Relaxed crystal structures

La4NTe4 (P-43m), relaxed in r2SCAN+rVV10:
{"group": "P-43m", "cell": {"a": 6.534}, "sites": [["N", "1a", 0, 0, 0], ["La", "4e", 0.2084, 0.2084, 0.2084], ["Te", "4e", 0.7152, 0.7152, 0.7152]]}

La4CTe4 (P-43m), relaxed in r2SCAN+rVV10:
{"group": "P-43m", "cell": {"a": 6.594}, "sites": [["C", "1a", 0, 0, 0], ["La", "4e", 0.2087, 0.2087, 0.2087], ["Te", "4e", 0.7146, 0.7146, 0.7146]]}

La4OTe4 (P-43m), relaxed in r2SCAN+rVV10:
{"group": "P-43m", "cell": {"a": 6.498}, "sites": [["O", "1a", 0, 0, 0], ["La", "4e", 0.2131, 0.2131, 0.2131], ["Te", "4e", 0.7173, 0.7173, 0.7173]]}
